Relaxed point defects in Tl2Te2Sr (P4/nmm)

Each is one defect in a periodic cell, named by the atoms that it adds and removes. Nearby atoms may have rearranged, and its site needn't be the most stable one. Unless it was free, the lattice is the bulk crystal's, which may come from another functional.

Tl in place of one Te atom (Sr10Te19Tl21, charge +1), relaxed in r2SCAN:
50
Lattice="-4.911 -9.8219 0 -9.8219 4.911 0 4.911 0 -14.9225" pbc="T T T"
Tl -1.307 1.253 -14.909
Tl -1.122 -3.699 -14.839
Tl -3.638 -1.317 -14.842
Tl -8.626 -3.706 -12.747
Te 1.357 -3.64 -12.501
Te -3.819 1.209 -12.496
Te -3.519 -3.79 -12.376
Te 1.043 1.393 -12.371
Tl -6.06 -6.148 -12.19
Tl -1.339 -6.134 -12.173
Tl -6.003 -1.178 -12.199
Tl -1.208 -1.216 -12.192
Tl -6.276 3.605 -12.208
Sr -8.598 1.237 -9.181
Sr -3.72 1.218 -9.194
Sr -3.728 -8.573 -9.141
Te -1.213 -6.155 -9.059
Te -6.2 -6.083 -9.089
Sr -3.675 -3.684 -9.118
Te -6.185 -1.25 -9.086
Te -1.248 -1.217 -9.082
Te -6.154 3.718 -9.087
Sr -8.622 -3.678 -8.994
Te -3.641 -8.609 -5.876
Te -3.655 1.217 -5.878
Sr -6.094 -6.166 -5.757
Te -3.634 -3.688 -5.786
Sr -6.103 -1.219 -5.754
Te -8.586 1.21 -5.832
Sr -6.123 3.662 -5.751
Sr -1.22 -6.155 -5.694
Te -8.552 -3.699 -5.743
Sr -1.19 -1.208 -5.741
Tl -3.68 -8.588 -2.768
Tl -3.761 -3.639 -2.691
Tl -8.53 1.167 -2.723
Tl -3.794 1.243 -2.746
Tl -8.451 -3.668 -2.624
Te -6.058 -6.162 -2.458
Te -6.121 -1.232 -2.468
Te -11.101 -6.145 -2.444
Te -11.084 -1.324 -2.351
Te -1.173 -1.15 -2.402
Tl -6.247 -8.561 -0.184
Tl -10.984 -3.759 -0.154
Tl -11.061 1.234 -0.218
Tl -8.594 -6.152 -0.123
Tl -3.707 -6.216 -0.096
Tl -8.611 3.711 -0.128
Tl -3.709 -1.082 -0.005

Tl in place of one Te atom (Sr10Te19Tl21, charge +3), relaxed in r2SCAN:
50
Lattice="-4.911 -9.8219 0 -9.8219 4.911 0 4.911 0 -14.9225" pbc="T T T"
Tl -1.3 1.206 -14.876
Tl -6.162 -3.731 -14.841
Tl 1.281 -1.098 -14.807
Tl -3.641 -1.281 -14.728
Tl -9.287 -3.796 -12.697
Te -3.608 -3.857 -12.548
Te 1.27 -3.622 -12.465
Te -3.847 1.209 -12.466
Te 1.146 1.364 -12.439
Tl -6.167 -6.248 -12.201
Tl -1.281 -6.007 -12.197
Tl -1.188 -1.203 -12.207
Tl -6.168 -1.074 -12.212
Tl -6.296 3.459 -12.148
Sr -3.721 -8.588 -9.155
Sr -3.703 -3.705 -9.206
Sr -3.724 1.213 -9.154
Te -1.215 -6.174 -9.095
Te -6.209 -6.111 -9.111
Te -6.198 -1.261 -9.123
Te -1.263 -1.23 -9.147
Sr -8.611 1.227 -9.142
Te -6.147 3.705 -9.067
Sr -8.611 -3.693 -8.897
Te -3.615 -8.617 -5.824
Sr -6.07 -6.168 -5.776
Te -3.633 -3.683 -5.85
Sr -6.093 -1.226 -5.761
Sr -1.191 -1.225 -5.813
Te -8.565 1.203 -5.789
Te -3.657 1.231 -5.784
Sr -1.214 -6.13 -5.707
Te -8.553 -3.715 -5.661
Sr -6.122 3.658 -5.672
Tl -3.551 -8.583 -2.812
Tl -3.675 -3.547 -2.773
Tl -8.518 1.114 -2.711
Tl -3.816 1.191 -2.73
Tl -8.536 -3.623 -2.57
Te -5.926 -6.083 -2.483
Te -6.08 -1.176 -2.472
Te -1.17 -1.174 -2.511
Te -11.01 -1.326 -2.351
Te -11.058 -6.106 -2.265
Tl -6.148 -8.535 -0.606
Tl -11.066 1.234 -0.272
Tl -3.643 -6.19 -0.201
Tl -8.68 3.722 -0.245
Tl -6.052 -3.627 -0.116
Tl -8.482 -6.222 -0.043

Tl in place of one Te atom (Sr10Te19Tl21, charge +2, atomic moments summing to 0.4 μB), relaxed in r2SCAN:
50
Lattice="-4.911 -9.8219 0 -9.8219 4.911 0 4.911 0 -14.9225" pbc="T T T"
Tl -1.148 -3.679 -14.862
Tl 1.207 -1.11 -14.895
Tl -1.302 1.223 -14.905
Tl -3.643 -1.312 -14.827
Tl -8.633 -3.706 -12.706
Te 1.346 -3.638 -12.516
Te -3.821 1.209 -12.497
Te -3.553 -3.828 -12.423
Te 1.07 1.404 -12.42
Tl -6.086 -6.163 -12.19
Tl -1.312 -6.12 -12.177
Tl -6.032 -1.153 -12.204
Tl -1.214 -1.217 -12.191
Tl -6.251 3.591 -12.204
Sr -3.727 -8.573 -9.154
Sr -8.601 1.238 -9.18
Sr -3.718 1.224 -9.17
Te -1.213 -6.162 -9.072
Te -6.204 -6.093 -9.089
Sr -3.678 -3.691 -9.137
Te -6.186 -1.251 -9.108
Te -1.25 -1.214 -9.106
Te -6.15 3.723 -9.095
Sr -8.619 -3.678 -8.936
Te -3.638 -8.612 -5.852
Te -3.638 -3.689 -5.794
Sr -6.096 -1.22 -5.757
Sr -1.199 -1.219 -5.755
Te -8.582 1.207 -5.824
Te -3.657 1.226 -5.828
Sr -6.087 -6.168 -5.745
Sr -1.222 -6.142 -5.708
Te -8.556 -3.709 -5.698
Sr -6.134 3.655 -5.733
Tl -3.677 -8.592 -2.786
Tl -3.747 -3.611 -2.71
Tl -8.534 1.15 -2.731
Tl -3.789 1.225 -2.731
Tl -8.459 -3.653 -2.611
Te -6.122 -1.231 -2.463
Te -11.121 -6.146 -2.394
Te -6.031 -6.144 -2.426
Te -11.063 -1.32 -2.365
Te -1.185 -1.154 -2.406
Tl -6.206 -8.559 -0.229
Tl -11.008 -3.734 -0.177
Tl -11.057 1.226 -0.222
Tl -3.675 -6.191 -0.139
Tl -8.584 -6.145 -0.095
Tl -8.632 3.716 -0.147

Tl in place of one Sr atom (Sr19Te40Tl41, charge -1), relaxed in r2SCAN:
100
Lattice="4.911 14.7329 0 14.7329 -4.911 0 4.911 4.911 -14.9225" pbc="T T T"
Tl 18.425 6.146 -14.914
Tl 13.505 6.153 -14.914
Tl 18.419 11.059 -14.903
Tl 8.607 15.962 -14.861
Tl 13.505 15.966 -14.897
Tl 18.369 1.244 -14.841
Tl 8.67 6.144 -14.842
Te 6.157 6.097 -12.732
Te 15.964 6.112 -12.486
Te 20.89 6.131 -12.458
Te 11.071 11.023 -12.493
Te 15.972 11.02 -12.48
Te 20.877 11.01 -12.495
Te 11.07 15.921 -12.455
Te 15.984 15.92 -12.486
Te 15.949 1.2 -12.444
Te 11.099 6.117 -12.442
Tl 8.614 3.629 -12.207
Tl 13.51 3.667 -12.216
Tl 18.409 3.727 -12.2
Tl 13.49 8.61 -12.236
Tl 18.426 8.577 -12.229
Tl 8.642 8.652 -12.215
Tl 8.619 13.459 -12.236
Tl 13.492 13.466 -12.241
Tl 18.413 13.496 -12.23
Tl 23.327 13.461 -12.208
Tl 6.152 6.136 -9.271
Sr 11.083 1.201 -9.185
Sr 15.992 1.232 -9.176
Sr 11.031 6.146 -9.174
Sr 15.929 6.168 -9.186
Sr 6.144 11.022 -9.184
Sr 20.855 11.021 -9.19
Sr 11.081 11.085 -9.19
Sr 15.964 11.051 -9.193
Sr 11.057 15.989 -9.181
Te 3.598 3.599 -9.118
Te 8.694 3.597 -9.111
Te 13.507 3.683 -9.099
Te 18.324 3.777 -9.109
Te 13.511 8.611 -9.104
Te 18.407 8.596 -9.112
Te 8.697 8.687 -9.112
Te 8.601 13.505 -9.111
Te 13.519 13.501 -9.104
Te 18.417 13.493 -9.109
Sr 13.51 -1.231 -5.758
Te 6.149 1.235 -5.825
Te 11.068 1.235 -5.819
Te 15.964 1.238 -5.826
Sr 3.696 3.693 -5.784
Sr 8.589 3.696 -5.773
Sr 13.513 3.692 -5.753
Sr 18.431 3.683 -5.777
Te 6.15 6.153 -5.791
Te 11.063 6.151 -5.821
Te 15.964 6.153 -5.817
Sr 8.592 8.598 -5.777
Sr 13.51 8.61 -5.75
Sr 18.415 8.6 -5.761
Te 20.867 11.047 -5.83
Te 6.144 11.06 -5.837
Te 11.065 11.066 -5.819
Te 15.963 11.059 -5.836
Sr 8.599 13.512 -5.763
Sr 13.514 13.512 -5.749
Tl 1.221 1.241 -2.702
Tl 6.098 1.226 -2.704
Tl 11.053 1.229 -2.701
Tl 15.95 1.226 -2.72
Tl 6.124 6.129 -2.732
Tl 11.063 6.141 -2.71
Tl 15.971 6.17 -2.695
Tl 6.123 11.069 -2.728
Tl 11.032 11.086 -2.703
Tl 15.997 11.063 -2.707
Te 8.574 -1.191 -2.461
Te 13.494 -1.188 -2.482
Te 3.664 3.709 -2.504
Te 8.58 3.703 -2.484
Te 13.488 3.712 -2.467
Te 3.671 8.625 -2.487
Te 8.578 8.622 -2.482
Te 13.489 8.621 -2.463
Te 18.388 8.607 -2.485
Te 8.586 13.518 -2.486
Tl 6.129 3.673 -0.076
Tl 15.965 3.663 -0.055
Tl 3.699 6.141 -0.072
Tl 8.588 6.145 -0.085
Tl 6.131 8.579 -0.118
Tl 11.035 8.581 -0.051
Tl 6.134 13.458 -0.098
Tl 6.132 -1.231 -0.001
Tl 11.043 -1.243 -0.019
Tl 15.964 -1.202 -0.036
Tl 11.038 3.679 -0.02
Tl 15.961 8.595 -0.011
Tl 13.514 11.061 -0.017
